Relaxed surfaces of BaSeTe (Cc)

Miller indices refer to the conventional cell with roughly a = 10.1 Å, b = 5.1 Å, c = 9.6 Å, beta = 118.5°. A slab's termination, or an adsorbate's site, needn't be the most stable one. Unless it was free, the lattice is the bulk crystal's, which may come from another functional.

A (10-1) slab (8 Ba, 8 Se and 8 Te atoms), relaxed in r2SCAN+rVV10 with the first 12 atoms held:
24
Lattice="5.0992 0 0 0 10.2366 0 0 0 30.6116" pbc="T T F"
Te 4.465 1.63 12.132
Te 3.184 6.749 12.132
Ba 0.625 4.602 13.174
Ba 1.924 9.72 13.174
Se 3.144 2.462 14.247
Se 4.505 7.58 14.247
Te 1.915 4.496 16.364
Te 0.635 9.614 16.364
Ba 4.474 2.349 17.406
Ba 3.175 7.468 17.406
Se 1.955 0.209 18.48
Se 0.594 5.327 18.48
Te 0.761 3.983 7.728
Te 1.789 9.101 7.728
Ba 3.221 1.808 8.952
Ba 4.428 6.926 8.952
Se 1.883 4.731 9.959
Se 0.666 9.85 9.959
Te 3.236 2.28 20.582
Te 4.413 7.399 20.582
Ba 0.689 0.09 21.689
Ba 1.861 5.208 21.689
Se 4.468 3.152 22.683
Se 3.181 8.27 22.683

A (111) slab (8 Ba, 8 Se and 8 Te atoms), relaxed in r2SCAN+rVV10 with the first 12 atoms held:
24
Lattice="5.7116 0 0 1.735 10.7209 0 0 0 28.0359" pbc="T T F"
Te 3.889 9.874 11.508
Ba 0.715 2.318 11.739
Se 5.024 5.49 11.958
Te 2.45 5.215 12.414
Ba 6.714 8.39 12.658
Se 3.549 0.875 12.92
Te 5.589 1.946 15.115
Ba 4.15 5.112 15.347
Se 2.748 8.284 15.566
Te 5.885 8.008 16.021
Ba 2.703 0.463 16.266
Se 1.273 3.669 16.528
Te 6.425 7.196 7.695
Te 5.318 2.593 8.27
Ba 5.015 10.406 8.331
Se 2.142 2.638 8.872
Ba 3.515 5.6 9.085
Se 1.998 8.845 9.265
Te 3.27 4.809 18.698
Se 4.597 0.352 18.992
Ba 1.94 8.028 18.973
Ba 6.036 3.202 19.632
Te 2.102 0.196 19.735
Se 4.766 6.387 20.106

A (11-2) slab (10 Ba, 10 Se and 10 Te atoms), relaxed in r2SCAN+rVV10 with the first 12 atoms held:
30
Lattice="5.7116 0 0 -2.8592 11.0732 0 0 0 31.2825" pbc="T T F"
Se 5.024 1.396 12.207
Ba 1.291 9.077 12.553
Te 0.454 5.698 12.904
Se 1.849 4.681 14.886
Ba 1.002 1.325 15.19
Te 3.026 9.03 15.527
Se -0.112 9.534 15.7
Ba -0.986 6.141 16.046
Te 3.889 2.762 16.397
Se -0.428 1.745 18.379
Ba 1.578 9.462 18.683
Te 0.749 6.094 19.02
Se 0.842 10.324 8.006
Te 4.39 3.863 8.261
Ba -0.276 7.186 8.504
Ba 0.664 1.006 9.045
Se 1.162 4.279 9.011
Te 2.514 8.792 9.36
Se -1.412 7.459 11.548
Ba 3.308 4.25 11.654
Te 2.466 0.89 12.034
Se 3.294 6.608 19.159
Ba 2.493 3.239 19.605
Te -1.346 11.029 19.618
Se 0.442 9.87 21.908
Ba -0.847 6.597 22.116
Se 0.662 3.647 22.424
Ba 0.313 0.427 22.756
Te 3.84 3.219 22.867
Te 1.918 8.264 23.431

A (11-2) slab (10 Ba, 10 Se and 10 Te atoms), relaxed in r2SCAN+rVV10 with the first 12 atoms held:
30
Lattice="5.7116 0 0 -2.8592 11.0732 0 0 0 31.2825" pbc="T T F"
Se 5.024 1.396 12.207
Ba 1.291 9.077 12.553
Te 0.454 5.698 12.904
Se 1.849 4.681 14.886
Ba 1.002 1.325 15.19
Te 3.026 9.03 15.527
Se -0.112 9.534 15.7
Ba -0.986 6.141 16.046
Te 3.889 2.762 16.397
Se -0.428 1.745 18.379
Ba 1.578 9.462 18.683
Te 0.749 6.094 19.02
Se 0.854 10.288 8.049
Te 4.408 3.837 8.306
Ba -0.237 7.128 8.526
Se 1.254 4.24 8.919
Ba 0.684 0.992 9.025
Te 2.552 8.757 9.367
Ba 3.297 4.246 11.643
Se -1.413 7.472 11.574
Te 2.425 0.887 12.03
Se 3.33 6.602 19.171
Ba 2.495 3.238 19.605
Te -1.343 11.028 19.627
Se 0.451 9.856 21.911
Ba -0.828 6.603 22.132
Se 0.706 3.648 22.437
Ba 0.317 0.429 22.762
Te 3.843 3.235 22.873
Te 1.931 8.275 23.454

A (11-1) slab (8 Ba, 8 Se and 8 Te atoms), relaxed in r2SCAN+rVV10 with the first 12 atoms held:
24
Lattice="5.7116 0 0 0.576 8.8552 0 0 0 32.1586" pbc="T T F"
Ba 4.438 3.17 12.268
Te 1.613 4.967 12.81
Te 3.609 0.208 13.906
Se 0.471 0.74 13.867
Se 3.008 4.815 15.032
Ba 5.885 6.614 15.523
Ba 2.161 1.85 16.636
Te 5.048 3.647 17.177
Se 4.483 8.275 18.235
Te 1.908 7.743 18.274
Se 0.731 3.495 19.4
Ba 3.609 5.294 19.891
Te 4.096 6.52 8.365
Ba 1.226 4.561 8.523
Te 5.74 1.535 9.324
Se 2.585 2.03 9.759
Se 5.214 6.204 10.704
Ba 2.379 8.056 11.145
Ba 5.53 0.389 21.028
Te 2.746 2.245 21.368
Se 1.791 6.641 22.372
Te 4.937 6.591 22.94
Se 4.042 2.203 23.628
Ba 1.111 3.907 23.748
